Relaxed surfaces of ZnNi2Ge3 (R3m)

Miller indices refer to the conventional cell with roughly a = 3.9 Å, c = 19.6 Å. A slab's termination, or an adsorbate's site, needn't be the most stable one. Unless it was free, the lattice is the bulk crystal's, which may come from another functional.

A (0001) slab (6 Ge, 4 Ni and 2 Zn atoms), relaxed in r2SCAN with the first 6 atoms held:
12
Lattice="3.9606 0 0 -1.9803 3.43 0 0 0 25.3591" pbc="T T F"
Ge 1.98 1.143 10.083
Ni 0 2.287 11.063
Ge 0 0 11.819
Ge 0 2.287 13.541
Ni 0 0 14.205
Zn 1.98 1.143 15.131
Ge 0 0 7.069
Ni 1.98 1.143 7.693
Zn 0 2.287 8.56
Ge 0 0 16.662
Ni 1.98 1.143 17.569
Ge 0 2.287 18.301

A (01-12) slab (15 Ge, 10 Ni and 5 Zn atoms), relaxed in r2SCAN with the first 10 atoms held:
30
Lattice="3.9606 0 0 0 6.9382 0 0 0 28.5803" pbc="T T F"
Ge 1.98 5.699 11.815
Ge 0 2.402 11.875
Ge 0 0.023 13.467
Zn 1.98 3.527 13.479
Ni 0 2.276 14.253
Ni 1.98 5.871 14.297
Ge 1.98 1.272 15.114
Ge 0 4.568 15.054
Zn 0 2.396 16.717
Ge 1.98 5.83 16.705
Ge 0 2.309 7.009
Zn 1.98 5.806 7.247
Ni 0 4.564 7.821
Ni 1.98 1.22 7.955
Ge 0 6.912 8.505
Ge 1.98 3.509 8.567
Zn 0 4.669 10.248
Ge 1.98 1.131 10.315
Ni 1.98 3.408 10.996
Ni 0 0.054 11.073
Ni 1.98 1.128 17.49
Ni 0 4.749 17.539
Ge 1.98 3.425 18.306
Ge 0 0.156 18.441
Zn 1.98 1.237 19.999
Ge 0 4.734 19.959
Ni 1.98 3.607 20.725
Ni 0 0.04 20.841
Ge 0 2.388 21.422
Ge 1.98 5.866 21.578

A (10-11) slab (30 Ge, 20 Ni and 10 Zn atoms), relaxed in r2SCAN with the first 32 atoms held:
60
Lattice="6.9382 0 0 2.2608 7.5917 0 0 0 30.8744" pbc="T T F"
Ge 4.544 2.779 11.197
Ge 5.675 6.575 11.197
Ge 5.793 0.341 12.027
Ge 6.924 4.137 12.027
Ni 3.455 1.037 12.453
Ni 4.585 4.833 12.453
Zn 1.11 1.736 12.88
Zn 2.241 5.531 12.88
Ge 3.282 3.155 13.748
Ge 4.413 6.951 13.748
Ni 6.797 0.042 14.165
Ni 7.928 3.838 14.165
Ge 4.544 0.713 14.576
Ge 5.675 4.509 14.576
Ge 6.924 2.071 15.406
Ge 8.054 5.866 15.406
Ni 4.585 2.767 15.832
Ni 5.715 6.563 15.832
Zn 2.241 3.465 16.259
Zn 3.371 7.261 16.259
Ge 3.282 1.089 17.127
Ge 4.413 4.885 17.127
Ni 0.989 1.772 17.544
Ni 2.12 5.567 17.544
Ge 5.675 2.443 17.955
Ge 6.805 6.238 17.955
Ge 6.924 0.004 18.785
Ge 8.054 3.8 18.785
Ni 4.585 0.701 19.211
Ni 5.715 4.497 19.211
Zn 2.241 1.399 19.638
Zn 3.371 5.195 19.638
Ge 2.238 3.581 7.045
Ni 6.894 4.139 7.417
Ge 2.837 1.156 7.754
Ge 4.493 4.771 7.768
Ge 7.017 6.121 8.428
Ge 5.816 2.468 8.462
Ni 4.692 6.86 9.064
Ni 3.452 3.005 9.191
Ni 4.701 0.641 9.273
Zn 2.387 7.584 9.309
Zn 8.045 3.778 9.538
Ge 3.32 5.206 10.273
Ge 2.103 1.399 10.383
Ni 6.712 2.06 10.737
Ni 7.931 5.988 10.687
Ge 4.426 2.847 20.452
Ge 5.56 6.578 20.467
Ni 2.138 3.505 20.946
Ni 3.29 7.268 20.973
Ge 5.707 0.349 21.253
Ge 6.763 4.208 21.41
Ge 1.008 1.774 22.197
Ge 2.205 5.53 22.169
Ni 5.693 2.363 22.434
Ni 6.9 6.296 22.484
Zn 3.317 2.577 22.881
Zn 4.774 7.425 22.902
Ge 4.771 0.665 23.815

A (11-23) slab (18 Ge, 12 Ni and 6 Zn atoms), relaxed in r2SCAN with the first 14 atoms held:
36
Lattice="6.8599 0 0 -1.1433 6.8433 0 0 0 25.0854" pbc="T T F"
Ni 1.143 4.79 10.513
Zn 5.717 5.677 10.781
Ge 2.287 0.272 11.216
Ni 0 1.21 11.5
Ge 4.573 1.933 11.718
Ge 0 3.581 12.216
Ni 4.573 4.217 12.409
Zn 2.287 5.104 12.677
Ge 4.573 6.542 13.111
Ni 3.43 0.637 13.395
Ge 1.143 1.36 13.614
Ge 3.43 3.008 14.112
Ni 1.143 3.644 14.304
Zn 5.717 4.531 14.572
Zn 0.513 0.019 7.467
Ge 2.277 1.815 7.491
Ni -0.004 2.392 7.891
Ge 4.536 3.127 7.883
Ge 0.064 4.684 8.372
Ni 4.58 5.404 8.629
Zn 2.161 6.289 8.731
Ge 5.609 0.87 9.239
Ni 3.415 1.77 9.669
Ge 1.174 2.5 9.905
Ge 3.445 4.164 10.259
Ge 1.121 5.936 14.972
Ni 0.066 0.121 15.246
Ge 4.684 0.868 15.454
Ni 2.089 1.695 16.054
Ge -0.099 2.544 16.176
Ni 4.504 3.158 16.299
Zn 2.201 4.049 16.654
Ge 4.511 5.501 16.867
Ni 2.292 6.435 16.969
Ge -0.004 6.657 17.44
Ge 3.739 1.695 17.943
